Relaxed structures: P4/mmm MnPt(110) on P63/mmc NbSe2(0001)

3 cells of MnPt(110) on 4 of NbSe2(0001), with [001] along [11-20]; the film is strained by +0.2% and −5.0% in the plane and +2.6% along its normal. The learned potential PET-MAD placed the film on the substrate, for up to three pairs of terminations. DFT then relaxed up to 6 Å on each side of the interface, with the rest of the substrate held and the rest of the film rigid, and the same atoms of each slab alone.

The interface (18 Mn, 8 Nb, 18 Pt and 16 Se atoms), relaxed in r2SCAN+rVV10:
60
Lattice="3.4666 0 0 0 12.0086 0 0 0 35.84" pbc="T T F"
Se 3.458 2.002 6.854
Se 1.724 5.004 6.854
Se 3.458 8.006 6.854
Se 1.724 11.008 6.854
Nb 3.461 0.002 8.522
Nb 1.728 3.004 8.522
Nb 3.461 6.006 8.522
Nb 1.728 9.008 8.522
Se 3.461 2.007 10.171
Se 1.727 5.009 10.171
Se 3.461 8.011 10.171
Se 1.727 11.013 10.171
Se 1.732 7.082 13.08
Se 0.001 10.172 13.171
Se 0 3.939 13.261
Se 1.738 1.063 13.381
Nb 3.465 6.029 14.7
Nb 1.734 9.12 14.735
Nb 0.006 0.034 14.986
Nb 1.733 3.076 15.005
Se 1.731 7.083 16.291
Se 0 9.931 16.522
Se 3.463 4.222 16.603
Se 1.747 1.068 16.733
Mn 1.703 3.158 18.672
Mn 1.706 7.154 18.778
Mn 1.701 11.156 18.799
Pt 3.431 1.151 19.019
Pt 3.439 5.156 18.991
Pt 3.438 9.16 18.956
Mn 1.701 1.153 20.949
Mn 1.704 5.155 20.945
Pt 3.438 7.159 20.93
Mn 1.704 9.156 20.934
Pt 3.437 3.155 20.956
Pt 3.436 11.156 20.976
Pt 3.436 1.157 23.019
Mn 1.703 3.16 22.989
Pt 3.437 5.164 23.015
Mn 1.704 7.159 22.985
Pt 3.437 9.154 23.012
Mn 1.703 11.161 23.003
Mn 1.704 1.163 25.062
Pt 3.437 3.164 25.062
Mn 1.704 5.165 25.062
Pt 3.437 7.167 25.062
Mn 1.704 9.168 25.062
Pt 3.437 11.17 25.062
Pt 3.437 1.163 27.113
Mn 1.704 3.164 27.113
Pt 3.437 5.165 27.113
Mn 1.704 7.167 27.113
Pt 3.437 9.168 27.113
Mn 1.704 11.17 27.113
Mn 1.704 1.163 29.164
Pt 3.437 3.164 29.164
Mn 1.704 5.165 29.164
Pt 3.437 7.167 29.164
Mn 1.704 9.168 29.164
Pt 3.437 11.17 29.164

The strained slab of P4/mmm MnPt(110) alone (18 Mn and 18 Pt atoms), relaxed in r2SCAN+rVV10:
36
Lattice="3.4666 0 0 0 12.0086 0 0 0 24" pbc="T T F"
Mn 1.705 3.702 6.719
Mn 1.705 7.705 6.719
Mn 1.705 11.708 6.719
Pt 3.438 1.7 6.968
Pt 3.438 5.703 6.968
Pt 3.438 9.706 6.968
Mn 1.705 1.7 8.902
Pt 3.439 3.702 8.917
Mn 1.705 5.703 8.902
Pt 3.439 7.705 8.917
Mn 1.705 9.706 8.902
Pt 3.439 11.707 8.917
Pt 3.438 1.7 10.974
Mn 1.705 3.701 10.96
Pt 3.438 5.703 10.974
Mn 1.705 7.704 10.96
Pt 3.438 9.706 10.974
Mn 1.705 11.707 10.96
Mn 1.705 1.7 13.025
Pt 3.438 3.702 13.025
Mn 1.705 5.703 13.025
Pt 3.438 7.705 13.025
Mn 1.705 9.706 13.025
Pt 3.438 11.707 13.025
Pt 3.438 1.7 15.076
Mn 1.705 3.702 15.076
Pt 3.438 5.703 15.076
Mn 1.705 7.705 15.076
Pt 3.438 9.706 15.076
Mn 1.705 11.707 15.076
Mn 1.705 1.7 17.127
Pt 3.438 3.702 17.127
Mn 1.705 5.703 17.127
Pt 3.438 7.705 17.127
Mn 1.705 9.706 17.127
Pt 3.438 11.707 17.127
